Relaxed surfaces of GeCr2O6 (Pmn21)

Miller indices refer to the conventional cell with roughly a = 2.9 Å, b = 13.2 Å, c = 4.4 Å. A slab's termination, or an adsorbate's site, needn't be the most stable one. Unless it was free, the lattice is the bulk crystal's, which may come from another functional.

A (031) slab (16 Cr, 8 Ge and 48 O atoms, net moment 32 μB), relaxed in r2SCAN with the first 30 atoms held:
72
Lattice="2.8945 0 0 0 18.7172 0 0 0 26.1018" pbc="T T F"
O 1.447 0.437 11.495
Cr 1.447 2.335 11.489
O 1.447 4.224 11.484
Cr 0 5.454 11.49
O 1.447 6.688 11.496
Cr 1.447 8.559 11.487
O 1.447 10.487 11.5
Ge 0 11.696 11.483
O 1.447 12.909 11.464
Ge 1.447 14.806 11.492
O 1.447 16.703 11.499
Cr 0 17.929 11.474
O 0 2.343 12.723
O 0 8.581 12.711
O 0 14.788 12.705
O 0 5.451 13.379
O 0 11.705 13.379
O 0 17.945 13.402
O 1.447 1.109 14.619
Cr 0 2.335 14.594
O 1.447 3.56 14.615
Cr 1.447 5.458 14.609
O 1.447 7.347 14.604
Cr 0 8.577 14.609
O 1.447 9.811 14.616
Cr 1.447 11.682 14.606
O 1.447 13.61 14.62
Ge 0 14.819 14.602
O 1.447 16.032 14.583
Ge 1.447 17.929 14.612
O 0 11.728 7.141
O 0 5.457 7.201
O 0 17.935 7.207
O 1.447 9.716 8.148
O 1.447 1.132 8.247
O 1.447 3.512 8.233
Cr 1.447 5.412 8.236
O 1.447 7.393 8.16
Ge 1.447 11.704 8.223
Cr 1.447 17.916 8.246
O 1.447 13.647 8.309
O 1.447 16.021 8.271
Cr 0 2.314 8.478
Ge 0 8.574 8.463
Cr 0 14.816 8.461
O 0 5.471 9.583
O 0 11.64 9.58
O 0 17.942 9.6
O 0 2.326 10.241
O 0 8.566 10.239
O 0 14.833 10.288
O 0 11.704 15.847
O 0 17.899 15.836
O 0 5.477 15.853
O 0 2.338 16.505
O 0 8.575 16.506
O 0 14.852 16.516
Cr 0 5.47 17.609
Cr 0 11.683 17.608
Ge 0 17.937 17.633
O 1.447 4.298 17.822
O 1.447 10.501 17.838
O 1.447 0.382 17.869
Ge 1.447 2.372 17.881
O 1.447 6.667 17.867
Cr 1.447 8.57 17.858
O 1.447 12.879 17.876
Cr 1.447 14.766 17.855
O 1.447 16.777 17.945
O 0 8.603 18.897
O 0 14.845 18.889
O 0 2.344 18.955

A (010) slab (4 Cr, 2 Ge and 12 O atoms, net moment 8 μB), relaxed in r2SCAN:
18
Lattice="2.8945 0 0 0 4.4142 0 0 0 27.0576" pbc="T T F"
O 1.447 0.633 7.022
Ge 0 0.129 8.001
O 1.447 3.466 8.792
O 0 1.329 9.368
Cr 1.447 2.242 10.221
O 0 3.133 11.047
O 1.447 0.927 11.578
Cr 0 0.037 12.426
O 1.447 3.556 13.276
O 0 1.349 13.781
Cr 1.447 2.245 14.631
O 0 3.134 15.48
O 1.447 0.925 16.01
Cr 0 0.034 16.836
O 1.447 3.536 17.689
O 0 1.259 18.265
Ge 1.447 2.336 19.057
O 0 2.84 20.035

A (021) slab (12 Cr, 6 Ge and 36 O atoms, net moment 24 μB), relaxed in r2SCAN with the first 21 atoms held:
54
Lattice="2.8945 0 0 0 15.9031 0 0 0 26.4653" pbc="T T F"
O 1.447 1.544 11.175
Cr 0 2.752 11.392
O 1.447 3.949 11.653
Cr 1.447 5.811 12.019
O 0 12.178 12.039
O 0 15.333 11.982
O 1.447 7.664 12.384
Cr 0 8.869 12.631
O 1.447 10.077 12.88
O 0 5.577 13.23
Cr 1.447 11.914 13.237
O 0 2.389 13.285
O 1.447 13.802 13.629
Ge 0 14.991 13.849
O 1.447 0.281 14.068
O 0 11.696 14.442
Ge 1.447 2.136 14.468
O 0 8.495 14.483
O 1.447 3.994 14.847
Cr 0 5.202 15.063
O 1.447 6.399 15.324
O 0 3.623 7.215
O 1.447 15.137 7.326
Cr 0 0.198 7.792
O 1.447 1.509 7.823
Cr 1.447 3.332 8.216
O 0 9.768 8.426
O 1.447 5.256 8.634
O 1.447 7.613 9.031
Cr 0 6.37 9.06
Cr 1.447 9.453 9.425
O 0 3.108 9.55
O 0 15.84 9.614
O 1.447 11.499 9.741
Ge 0 12.529 10.308
O 1.447 13.779 10.276
O 0 6.054 10.8
O 0 9.276 10.758
Ge 1.447 15.644 10.822
O 0 1.891 15.699
O 0 14.669 15.724
Cr 1.447 8.185 15.774
O 1.447 10.109 16.147
Cr 0 11.304 16.164
O 1.447 12.434 16.673
O 0 8.037 16.835
O 0 4.857 16.983
Cr 1.447 14.27 17.015
Ge 0 1.534 17.451
O 1.447 0.389 17.55
O 1.447 2.677 18.003
O 0 14.194 18.059
Ge 1.447 4.553 18.248
O 0 4.705 19.35

A (103) slab (32 Cr, 16 Ge and 96 O atoms, net moment 64 μB), relaxed in r2SCAN with the first 72 atoms held:
144
Lattice="9.7412 0 0 0 13.2276 0 0 0 23.7112" pbc="T T F"
O 5.488 1.963 9.788
O 0.61 2.431 9.773
O 5.475 6.377 9.763
O 0.605 6.851 9.763
O 5.48 10.797 9.773
O 0.618 11.265 9.788
Ge 7.16 1.096 9.884
Cr 2.285 3.316 9.875
Cr 7.162 5.512 9.887
Cr 2.291 7.716 9.887
Cr 7.156 9.912 9.875
Ge 2.29 12.132 9.884
O 8.833 0.225 9.981
O 3.975 4.166 10.005
O 8.849 4.645 10.013
O 3.979 8.583 10.013
O 8.845 9.061 10.005
O 3.963 13.003 9.981
O 2.908 1.963 11.1
O 7.771 2.431 11.085
O 2.895 6.377 11.075
O 7.766 6.851 11.075
O 2.9 10.797 11.085
O 7.778 11.265 11.1
Ge 4.58 1.096 11.196
Cr 9.446 3.316 11.187
Cr 4.581 5.512 11.198
Cr 9.452 7.716 11.198
Cr 4.576 9.912 11.187
Ge 9.451 12.132 11.196
O 6.253 0.225 11.293
O 1.395 4.166 11.317
O 6.269 4.645 11.325
O 1.398 8.583 11.325
O 6.265 9.061 11.317
O 1.382 13.003 11.293
O 0.327 1.963 12.412
O 5.19 2.431 12.396
O 0.315 6.377 12.387
O 5.185 6.851 12.387
O 0.32 10.797 12.396
O 5.198 11.265 12.412
Ge 2 1.096 12.507
Cr 6.866 3.316 12.499
Cr 2.001 5.512 12.51
Cr 6.872 7.716 12.51
Cr 1.995 9.912 12.499
Ge 6.87 12.132 12.507
O 3.673 0.225 12.604
O 8.555 4.166 12.629
O 3.689 4.645 12.636
O 8.559 8.583 12.636
O 3.685 9.061 12.629
O 8.543 13.003 12.604
O 7.488 1.963 13.723
O 2.61 2.431 13.708
O 7.476 6.377 13.698
O 2.605 6.851 13.698
O 7.481 10.797 13.708
O 2.618 11.265 13.723
Ge 9.161 1.096 13.819
Cr 4.286 3.316 13.81
Cr 9.162 5.512 13.822
Cr 4.291 7.716 13.822
Cr 9.156 9.912 13.81
Ge 4.29 12.132 13.819
O 1.092 0.225 13.916
O 5.975 4.166 13.94
O 1.108 4.645 13.948
O 5.979 8.583 13.948
O 1.105 9.061 13.94
O 5.963 13.003 13.916
O 6.846 2.993 6.174
O 1.998 5.832 6.201
O 6.868 7.396 6.201
O 1.975 10.235 6.174
O 1.013 1.701 7.036
O 5.884 11.526 7.036
O 4.015 0.183 7.177
O 9.059 4.39 7.197
O 4.204 4.493 7.195
O 9.074 8.735 7.195
O 4.188 8.837 7.197
O 8.885 13.044 7.177
Cr 7.709 3.434 7.402
Cr 2.838 9.794 7.402
Cr 2.828 5.386 7.452
Cr 7.698 7.841 7.452
Ge 2.584 1.072 7.562
Ge 7.454 12.156 7.562
Ge 9.703 1.011 8.427
O 8.094 2.002 8.44
O 3.214 2.443 8.449
O 8.08 6.437 8.422
O 3.209 6.79 8.422
O 8.084 10.784 8.449
O 3.223 11.226 8.44
Ge 4.833 12.217 8.427
Cr 4.875 3.359 8.635
O 6.581 4.203 8.565
O 1.693 4.625 8.575
Cr 9.735 5.464 8.641
Cr 4.865 7.763 8.641
O 6.564 8.603 8.575
O 1.71 9.024 8.565
Cr 0.005 9.868 8.635
O 1.597 0.072 8.685
O 6.468 13.155 8.685
O 4.986 2.081 15.012
O 0.116 11.146 15.012
O 0.066 2.33 15.109
Cr 6.585 5.54 15.061
O 4.896 6.418 15.144
O 0.025 6.809 15.144
Cr 1.715 7.688 15.061
O 4.937 10.897 15.109
O 8.202 0.197 15.213
Ge 6.547 1.085 15.187
Cr 1.782 3.216 15.171
Cr 6.653 10.012 15.171
Ge 1.676 12.143 15.187
O 3.332 13.031 15.213
O 3.402 4.238 15.306
O 8.259 4.595 15.265
O 3.388 8.632 15.265
O 8.273 8.99 15.306
Ge 3.991 1.162 16.192
Cr 8.722 3.21 16.227
Cr 3.851 10.017 16.227
Ge 8.861 12.065 16.192
Cr 3.765 5.644 16.272
Cr 8.635 7.583 16.272
O 7.358 2.292 16.497
O 2.397 6.569 16.499
O 7.268 6.659 16.499
O 2.488 10.936 16.497
O 5.531 0.411 16.64
O 2.587 2.073 16.566
O 7.458 11.154 16.566
O 0.661 12.816 16.64
O 9.703 3.678 17.367
O 4.832 9.55 17.367
O 4.602 5.219 17.527
O 9.472 8.009 17.527

A (031) slab (12 Cr, 6 Ge and 36 O atoms, net moment 24 μB), relaxed in RPBE with the first 33 atoms held:
54
Lattice="2.9317 0 0 0 19.1262 0 0 0 23.1548" pbc="T T F"
O 0 11.967 5.881
O 0 5.549 5.975
O 0 18.342 5.951
O 1.466 9.897 6.928
O 1.466 1.17 7.016
O 1.466 3.57 7.005
Cr 1.466 5.503 7.024
O 1.466 7.525 6.972
Ge 1.466 11.968 6.992
O 1.466 13.993 7.012
O 1.466 16.388 7.013
Cr 1.466 18.32 7
Cr 0 15.165 7.216
Cr 0 2.362 7.275
Ge 0 8.738 7.273
O 0 5.557 8.39
O 0 11.92 8.37
O 0 18.338 8.385
O 0 2.384 9.078
O 0 8.754 9.103
O 0 15.151 9.086
O 1.466 0.447 10.318
Cr 1.466 2.388 10.321
O 1.466 4.323 10.329
Cr 0 5.566 10.33
O 1.466 6.816 10.337
Cr 1.466 8.722 10.337
O 1.466 10.706 10.345
Ge 0 11.939 10.326
O 1.466 13.175 10.311
Ge 1.466 15.133 10.319
O 1.466 17.098 10.324
Cr 0 18.333 10.289
O 0 2.401 11.582
O 0 8.745 11.592
O 0 15.118 11.556
O 0 5.576 12.265
O 0 11.954 12.3
O 0 18.338 12.259
Cr 0 2.422 13.368
Cr 0 8.736 13.379
Ge 0 15.119 13.414
O 1.466 1.247 13.632
O 1.466 3.63 13.644
Cr 1.466 5.571 13.639
O 1.466 7.547 13.638
Cr 1.466 11.866 13.648
O 1.466 9.945 13.676
O 1.466 13.927 13.719
O 1.466 16.299 13.68
Ge 1.466 18.378 13.65
O 0 5.593 14.69
O 0 11.941 14.695
O 0 18.343 14.76

A (031) slab (12 Cr, 6 Ge and 36 O atoms, net moment 24 μB), relaxed in RPBE with the first 33 atoms held:
54
Lattice="2.9317 0 0 0 19.1262 0 0 0 23.1548" pbc="T T F"
O 0 18.344 5.897
O 0 5.592 5.969
O 0 11.938 5.961
O 1.466 13.925 6.937
O 1.466 1.249 7.027
O 1.466 3.632 7.023
Cr 1.466 5.575 7.02
O 1.466 7.547 7.028
O 1.466 9.945 6.989
Cr 1.466 11.867 7.009
O 1.466 16.298 6.975
Ge 1.466 18.382 7.006
Ge 0 15.119 7.242
Cr 0 2.424 7.294
Cr 0 8.738 7.286
O 0 5.578 8.394
O 0 11.955 8.356
O 0 18.34 8.397
O 0 2.396 9.084
O 0 8.752 9.078
O 0 15.121 9.1
O 1.466 0.447 10.337
Cr 1.466 2.388 10.334
O 1.466 4.323 10.326
Cr 0 5.566 10.324
O 1.466 6.816 10.318
Cr 1.466 8.722 10.318
O 1.466 10.706 10.31
Ge 0 11.939 10.329
O 1.466 13.175 10.344
Ge 1.466 15.133 10.336
O 1.466 17.098 10.331
Cr 0 18.333 10.366
O 0 2.385 11.592
O 0 8.741 11.577
O 0 15.152 11.552
O 0 5.559 12.269
O 0 11.914 12.286
O 0 18.342 12.27
Cr 0 2.361 13.389
Ge 0 8.737 13.4
Cr 0 15.164 13.427
O 1.466 1.169 13.649
Cr 1.466 5.505 13.636
O 1.466 13.993 13.629
O 1.466 16.387 13.631
O 1.466 3.569 13.66
O 1.466 7.526 13.708
O 1.466 9.899 13.744
Ge 1.466 11.966 13.664
Cr 1.466 18.318 13.654
O 0 5.545 14.685
O 0 18.336 14.703
O 0 11.977 14.776

A (031) slab with O added as an adsorbate (24 Cr, 12 Ge and 73 O atoms, net moment 46 μB), relaxed in RPBE with the first 66 atoms held:
109
Lattice="5.8633 0 0 0 19.1262 0 0 0 23.1548" pbc="T T F"
O 0 18.344 5.897
O 2.932 18.344 5.897
O 0 5.592 5.969
O 2.932 5.592 5.969
O 0 11.938 5.961
O 2.932 11.938 5.961
O 1.466 13.925 6.937
O 4.397 13.925 6.937
O 1.466 1.249 7.027
O 4.397 1.249 7.027
O 1.466 3.632 7.023
O 4.397 3.632 7.023
Cr 1.466 5.575 7.02
Cr 4.397 5.575 7.02
O 1.466 7.547 7.028
O 4.397 7.547 7.028
O 1.466 9.945 6.989
O 4.397 9.945 6.989
Cr 1.466 11.867 7.009
Cr 4.397 11.867 7.009
O 1.466 16.298 6.975
O 4.397 16.298 6.975
Ge 1.466 18.382 7.006
Ge 4.397 18.382 7.006
Ge 0 15.119 7.242
Ge 2.932 15.119 7.242
Cr 0 2.424 7.294
Cr 2.932 2.424 7.294
Cr 0 8.738 7.286
Cr 2.932 8.738 7.286
O 0 5.578 8.394
O 2.932 5.578 8.394
O 0 11.955 8.356
O 2.932 11.955 8.356
O 0 18.34 8.397
O 2.932 18.34 8.397
O 0 2.396 9.084
O 2.932 2.396 9.084
O 0 8.752 9.078
O 2.932 8.752 9.078
O 0 15.121 9.1
O 2.932 15.121 9.1
O 1.466 0.447 10.337
O 4.397 0.447 10.337
Cr 1.466 2.388 10.334
Cr 4.397 2.388 10.334
O 1.466 4.323 10.326
O 4.397 4.323 10.326
Cr 0 5.566 10.324
Cr 2.932 5.566 10.324
O 1.466 6.816 10.318
O 4.397 6.816 10.318
Cr 1.466 8.722 10.318
Cr 4.397 8.722 10.318
O 1.466 10.706 10.31
O 4.397 10.706 10.31
Ge 0 11.939 10.329
Ge 2.932 11.939 10.329
O 1.466 13.175 10.344
O 4.397 13.175 10.344
Ge 1.466 15.133 10.336
Ge 4.397 15.133 10.336
O 1.466 17.098 10.331
O 4.397 17.098 10.331
Cr 0 18.333 10.366
Cr 2.932 18.333 10.366
O 0 15.157 11.522
O 2.932 15.156 11.543
O 0 2.385 11.591
O 2.932 2.384 11.591
O 0 8.742 11.575
O 2.932 8.743 11.576
O 0 5.552 12.268
O 2.932 5.552 12.268
O 0 11.9 12.289
O 2.932 11.917 12.287
O 0 18.348 12.262
O 2.932 18.336 12.278
Cr 0 2.353 13.388
Cr 2.932 2.35 13.388
Ge 0 8.733 13.401
Ge 2.932 8.733 13.402
Cr 2.932 15.166 13.35
O 1.464 1.162 13.641
O 4.399 1.162 13.641
Cr 1.466 5.497 13.636
Cr 4.397 5.497 13.636
O 1.486 14.006 13.64
O 4.377 14.006 13.64
O 1.49 16.382 13.625
O 4.373 16.382 13.625
O 1.466 3.561 13.659
O 4.397 3.561 13.659
O 1.466 7.517 13.699
O 4.397 7.517 13.699
O 1.465 9.891 13.747
O 4.398 9.891 13.747
Ge 1.466 11.968 13.66
Ge 4.398 11.968 13.66
Cr 1.474 18.298 13.65
Cr 4.389 18.298 13.65
Cr 0 15.157 14.006
O 0 5.539 14.683
O 2.932 5.538 14.683
O 0 18.323 14.682
O 2.932 18.36 14.714
O 0 11.987 14.769
O 2.932 11.965 14.773
O 0 15.225 15.568

A (031) slab with OH added as an adsorbate (24 Cr, 12 Ge, 1 H and 73 O atoms, net moment 47 μB), relaxed in RPBE with the first 66 atoms held:
110
Lattice="5.8633 0 0 0 19.1262 0 0 0 23.1548" pbc="T T F"
O 0 18.344 5.897
O 2.932 18.344 5.897
O 0 5.592 5.969
O 2.932 5.592 5.969
O 0 11.938 5.961
O 2.932 11.938 5.961
O 1.466 13.925 6.937
O 4.397 13.925 6.937
O 1.466 1.249 7.027
O 4.397 1.249 7.027
O 1.466 3.632 7.023
O 4.397 3.632 7.023
Cr 1.466 5.575 7.02
Cr 4.397 5.575 7.02
O 1.466 7.547 7.028
O 4.397 7.547 7.028
O 1.466 9.945 6.989
O 4.397 9.945 6.989
Cr 1.466 11.867 7.009
Cr 4.397 11.867 7.009
O 1.466 16.298 6.975
O 4.397 16.298 6.975
Ge 1.466 18.382 7.006
Ge 4.397 18.382 7.006
Ge 0 15.119 7.242
Ge 2.932 15.119 7.242
Cr 0 2.424 7.294
Cr 2.932 2.424 7.294
Cr 0 8.738 7.286
Cr 2.932 8.738 7.286
O 0 5.578 8.394
O 2.932 5.578 8.394
O 0 11.955 8.356
O 2.932 11.955 8.356
O 0 18.34 8.397
O 2.932 18.34 8.397
O 0 2.396 9.084
O 2.932 2.396 9.084
O 0 8.752 9.078
O 2.932 8.752 9.078
O 0 15.121 9.1
O 2.932 15.121 9.1
O 1.466 0.447 10.337
O 4.397 0.447 10.337
Cr 1.466 2.388 10.334
Cr 4.397 2.388 10.334
O 1.466 4.323 10.326
O 4.397 4.323 10.326
Cr 0 5.566 10.324
Cr 2.932 5.566 10.324
O 1.466 6.816 10.318
O 4.397 6.816 10.318
Cr 1.466 8.722 10.318
Cr 4.397 8.722 10.318
O 1.466 10.706 10.31
O 4.397 10.706 10.31
Ge 0 11.939 10.329
Ge 2.932 11.939 10.329
O 1.466 13.175 10.344
O 4.397 13.175 10.344
Ge 1.466 15.133 10.336
Ge 4.397 15.133 10.336
O 1.466 17.098 10.331
O 4.397 17.098 10.331
Cr 0 18.333 10.366
Cr 2.932 18.333 10.366
O 0 15.162 11.542
O 2.932 15.174 11.529
O 0 2.385 11.593
O 2.931 2.384 11.593
O 0 8.743 11.578
O 2.932 8.744 11.582
O 0 5.56 12.269
O 2.932 5.559 12.27
O 0.001 11.883 12.291
O 2.932 11.881 12.281
O 2.931 18.339 12.275
O 5.862 18.344 12.266
Cr 2.931 15.163 13.348
Cr 2.931 2.353 13.39
Cr 5.862 2.355 13.389
Ge 0.001 8.737 13.402
Ge 2.932 8.743 13.406
O 1.506 13.977 13.545
O 4.363 13.976 13.536
O 1.463 1.166 13.645
O 4.398 1.166 13.646
Cr 1.466 5.501 13.636
Cr 4.396 5.501 13.636
Ge 1.472 11.969 13.641
Ge 4.397 11.97 13.641
O 1.49 16.373 13.618
O 4.366 16.372 13.624
Cr 1.469 18.291 13.647
Cr 4.388 18.293 13.649
O 1.465 3.567 13.66
O 4.397 3.567 13.66
O 1.467 7.531 13.71
O 4.397 7.532 13.71
O 1.463 9.907 13.76
O 4.403 9.907 13.759
Cr 5.862 15.133 13.784
O 0 5.547 14.683
O 2.931 5.547 14.686
O 5.861 18.324 14.68
O 2.928 18.361 14.708
O 0.003 12.045 14.772
O 2.935 11.992 14.768
O 5.86 14.997 15.557
H 0.014 14.04 15.794

A (031) slab with OH added as an adsorbate (24 Cr, 12 Ge, 1 H and 73 O atoms, net moment 47 μB), relaxed in RPBE with the first 66 atoms held:
110
Lattice="5.8633 0 0 0 19.1262 0 0 0 23.1548" pbc="T T F"
O 0 11.967 5.881
O 2.932 11.967 5.881
O 0 5.549 5.975
O 2.932 5.549 5.975
O 0 18.342 5.951
O 2.932 18.342 5.951
O 1.466 9.897 6.928
O 4.397 9.897 6.928
O 1.466 1.17 7.016
O 4.397 1.17 7.016
O 1.466 3.57 7.005
O 4.397 3.57 7.005
Cr 1.466 5.503 7.024
Cr 4.397 5.503 7.024
O 1.466 7.525 6.972
O 4.397 7.525 6.972
Ge 1.466 11.968 6.992
Ge 4.397 11.968 6.992
O 1.466 13.993 7.012
O 4.397 13.993 7.012
O 1.466 16.388 7.013
O 4.397 16.388 7.013
Cr 1.466 18.32 7
Cr 4.397 18.32 7
Cr 0 15.165 7.216
Cr 2.932 15.165 7.216
Cr 0 2.362 7.275
Cr 2.932 2.362 7.275
Ge 0 8.738 7.273
Ge 2.932 8.738 7.273
O 0 5.557 8.39
O 2.932 5.557 8.39
O 0 11.92 8.37
O 2.932 11.92 8.37
O 0 18.338 8.385
O 2.932 18.338 8.385
O 0 2.384 9.078
O 2.932 2.384 9.078
O 0 8.754 9.103
O 2.932 8.754 9.103
O 0 15.151 9.086
O 2.932 15.151 9.086
O 1.466 0.447 10.318
O 4.397 0.447 10.318
Cr 1.466 2.388 10.321
Cr 4.397 2.388 10.321
O 1.466 4.323 10.329
O 4.397 4.323 10.329
Cr 0 5.566 10.33
Cr 2.932 5.566 10.33
O 1.466 6.816 10.337
O 4.397 6.816 10.337
Cr 1.466 8.722 10.337
Cr 4.397 8.722 10.337
O 1.466 10.706 10.345
O 4.397 10.706 10.345
Ge 0 11.939 10.326
Ge 2.932 11.939 10.326
O 1.466 13.175 10.311
O 4.397 13.175 10.311
Ge 1.466 15.133 10.319
Ge 4.397 15.133 10.319
O 1.466 17.098 10.324
O 4.397 17.098 10.324
Cr 0 18.333 10.289
Cr 2.932 18.333 10.289
O 0.005 2.409 11.589
O 2.936 2.407 11.585
O 0.005 8.74 11.581
O 2.931 8.744 11.557
O 2.929 15.114 11.56
O 5.861 15.114 11.56
O 0.012 5.576 12.249
O 2.923 5.568 12.314
O 2.947 11.973 12.308
O 5.842 11.968 12.287
O 0.003 18.342 12.263
O 2.933 18.342 12.263
Cr 2.942 8.742 13.314
Cr 0.015 2.436 13.377
Cr 2.956 2.437 13.371
Cr 4.471 5.604 13.437
Ge 2.923 15.113 13.42
Ge 5.856 15.112 13.421
O 4.381 7.516 13.537
Cr 1.424 11.856 13.473
O 1.478 1.262 13.63
O 4.41 1.266 13.649
O 4.428 3.668 13.641
O 1.491 9.976 13.553
Ge 4.405 18.378 13.649
O 1.505 3.647 13.683
O 1.57 7.551 13.697
Cr 0.01 8.74 13.703
O 4.318 9.952 13.654
O 1.448 13.897 13.711
O 1.465 16.283 13.703
O 4.396 16.297 13.672
Ge 1.473 18.392 13.651
Cr 1.597 5.571 13.827
Cr 4.326 11.852 13.788
O 4.38 13.926 13.754
O 0.141 5.623 14.69
O 5.756 11.886 14.689
O 2.917 5.575 14.831
O 2.964 11.94 14.761
O 0.008 18.349 14.761
O 2.939 18.349 14.76
O 5.797 8.756 15.515
H 0.697 8.328 15.942

A (031) slab (24 Cr, 12 Ge and 72 O atoms, net moment 48 μB), relaxed in RPBE with the first 66 atoms held:
108
Lattice="5.8633 0 0 0 19.1262 0 0 0 23.1548" pbc="T T F"
O 0 11.967 5.881
O 2.932 11.967 5.881
O 0 5.549 5.975
O 2.932 5.549 5.975
O 0 18.342 5.951
O 2.932 18.342 5.951
O 1.466 9.897 6.928
O 4.397 9.897 6.928
O 1.466 1.17 7.016
O 4.397 1.17 7.016
O 1.466 3.57 7.005
O 4.397 3.57 7.005
Cr 1.466 5.503 7.024
Cr 4.397 5.503 7.024
O 1.466 7.525 6.972
O 4.397 7.525 6.972
Ge 1.466 11.968 6.992
Ge 4.397 11.968 6.992
O 1.466 13.993 7.012
O 4.397 13.993 7.012
O 1.466 16.388 7.013
O 4.397 16.388 7.013
Cr 1.466 18.32 7
Cr 4.397 18.32 7
Cr 0 15.165 7.216
Cr 2.932 15.165 7.216
Cr 0 2.362 7.275
Cr 2.932 2.362 7.275
Ge 0 8.738 7.273
Ge 2.932 8.738 7.273
O 0 5.557 8.39
O 2.932 5.557 8.39
O 0 11.92 8.37
O 2.932 11.92 8.37
O 0 18.338 8.385
O 2.932 18.338 8.385
O 0 2.384 9.078
O 2.932 2.384 9.078
O 0 8.754 9.103
O 2.932 8.754 9.103
O 0 15.151 9.086
O 2.932 15.151 9.086
O 1.466 0.447 10.318
O 4.397 0.447 10.318
Cr 1.466 2.388 10.321
Cr 4.397 2.388 10.321
O 1.466 4.323 10.329
O 4.397 4.323 10.329
Cr 0 5.566 10.33
Cr 2.932 5.566 10.33
O 1.466 6.816 10.337
O 4.397 6.816 10.337
Cr 1.466 8.722 10.337
Cr 4.397 8.722 10.337
O 1.466 10.706 10.345
O 4.397 10.706 10.345
Ge 0 11.939 10.326
Ge 2.932 11.939 10.326
O 1.466 13.175 10.311
O 4.397 13.175 10.311
Ge 1.466 15.133 10.319
Ge 4.397 15.133 10.319
O 1.466 17.098 10.324
O 4.397 17.098 10.324
Cr 0 18.333 10.289
Cr 2.932 18.333 10.289
O 0.001 2.409 11.586
O 2.932 2.408 11.586
O 0 8.74 11.597
O 2.932 8.741 11.597
O 0 15.113 11.56
O 2.932 15.113 11.56
O 0.003 5.584 12.285
O 2.928 5.585 12.292
O 5.843 11.95 12.304
O 2.953 11.95 12.304
O 0.001 18.343 12.265
O 2.931 18.343 12.265
Cr 2.939 2.436 13.374
Cr 5.861 2.436 13.375
Cr 4.404 5.584 13.441
Cr 0.002 8.735 13.388
Cr 2.934 8.736 13.387
Ge 0.002 15.119 13.418
Ge 2.931 15.118 13.418
Cr 1.467 11.868 13.494
O 1.468 1.264 13.636
O 4.4 3.666 13.645
O 4.399 7.522 13.647
O 1.468 9.962 13.647
Ge 4.399 18.383 13.65
O 4.4 1.265 13.652
O 1.471 3.652 13.678
O 1.47 7.551 13.685
O 4.399 9.932 13.716
O 1.466 13.904 13.705
O 1.467 16.288 13.703
O 4.398 16.3 13.672
Ge 1.467 18.396 13.651
Cr 1.478 5.569 13.839
Cr 4.399 11.865 13.789
O 4.399 13.93 13.751
O 3.001 11.919 14.732
O 5.796 11.92 14.733
O 0.09 5.598 14.767
O 2.855 5.598 14.781
O 0.002 18.348 14.762
O 2.933 18.349 14.762

A (031) slab (24 Cr, 12 Ge and 72 O atoms, net moment 48 μB), relaxed in RPBE with the first 66 atoms held:
108
Lattice="5.8633 0 0 0 19.1262 0 0 0 23.1548" pbc="T T F"
O 0 18.344 5.897
O 2.932 18.344 5.897
O 0 5.592 5.969
O 2.932 5.592 5.969
O 0 11.938 5.961
O 2.932 11.938 5.961
O 1.466 13.925 6.937
O 4.397 13.925 6.937
O 1.466 1.249 7.027
O 4.397 1.249 7.027
O 1.466 3.632 7.023
O 4.397 3.632 7.023
Cr 1.466 5.575 7.02
Cr 4.397 5.575 7.02
O 1.466 7.547 7.028
O 4.397 7.547 7.028
O 1.466 9.945 6.989
O 4.397 9.945 6.989
Cr 1.466 11.867 7.009
Cr 4.397 11.867 7.009
O 1.466 16.298 6.975
O 4.397 16.298 6.975
Ge 1.466 18.382 7.006
Ge 4.397 18.382 7.006
Ge 0 15.119 7.242
Ge 2.932 15.119 7.242
Cr 0 2.424 7.294
Cr 2.932 2.424 7.294
Cr 0 8.738 7.286
Cr 2.932 8.738 7.286
O 0 5.578 8.394
O 2.932 5.578 8.394
O 0 11.955 8.356
O 2.932 11.955 8.356
O 0 18.34 8.397
O 2.932 18.34 8.397
O 0 2.396 9.084
O 2.932 2.396 9.084
O 0 8.752 9.078
O 2.932 8.752 9.078
O 0 15.121 9.1
O 2.932 15.121 9.1
O 1.466 0.447 10.337
O 4.397 0.447 10.337
Cr 1.466 2.388 10.334
Cr 4.397 2.388 10.334
O 1.466 4.323 10.326
O 4.397 4.323 10.326
Cr 0 5.566 10.324
Cr 2.932 5.566 10.324
O 1.466 6.816 10.318
O 4.397 6.816 10.318
Cr 1.466 8.722 10.318
Cr 4.397 8.722 10.318
O 1.466 10.706 10.31
O 4.397 10.706 10.31
Ge 0 11.939 10.329
Ge 2.932 11.939 10.329
O 1.466 13.175 10.344
O 4.397 13.175 10.344
Ge 1.466 15.133 10.336
Ge 4.397 15.133 10.336
O 1.466 17.098 10.331
O 4.397 17.098 10.331
Cr 0 18.333 10.366
Cr 2.932 18.333 10.366
O 0 2.385 11.592
O 2.932 2.386 11.592
O 0 8.742 11.577
O 2.932 8.742 11.578
O 0 15.153 11.554
O 2.932 15.153 11.551
O 0 5.558 12.269
O 2.931 5.558 12.27
O 0 11.913 12.286
O 2.932 11.913 12.286
O 2.932 18.339 12.277
O 5.862 18.34 12.266
Cr 0 2.36 13.39
Cr 2.932 2.361 13.388
Ge 0.001 8.736 13.4
Ge 2.932 8.736 13.401
Cr 2.931 15.162 13.426
Cr 5.861 15.163 13.43
O 1.467 1.168 13.647
O 4.397 1.168 13.648
Cr 1.465 5.504 13.637
Cr 4.396 5.504 13.636
O 1.467 13.994 13.628
O 4.396 13.992 13.628
O 1.465 16.386 13.634
O 4.396 16.386 13.637
O 1.465 3.567 13.661
O 4.397 3.568 13.66
O 1.465 7.524 13.708
O 4.397 7.524 13.708
O 1.466 9.898 13.745
O 4.399 9.898 13.745
Ge 1.466 11.963 13.665
Ge 4.398 11.964 13.664
Cr 1.469 18.317 13.653
Cr 4.391 18.317 13.657
O 2.93 5.544 14.686
O 5.862 5.544 14.685
O 2.932 18.338 14.714
O 5.862 18.336 14.695
O 0 11.979 14.775
O 2.932 11.978 14.776
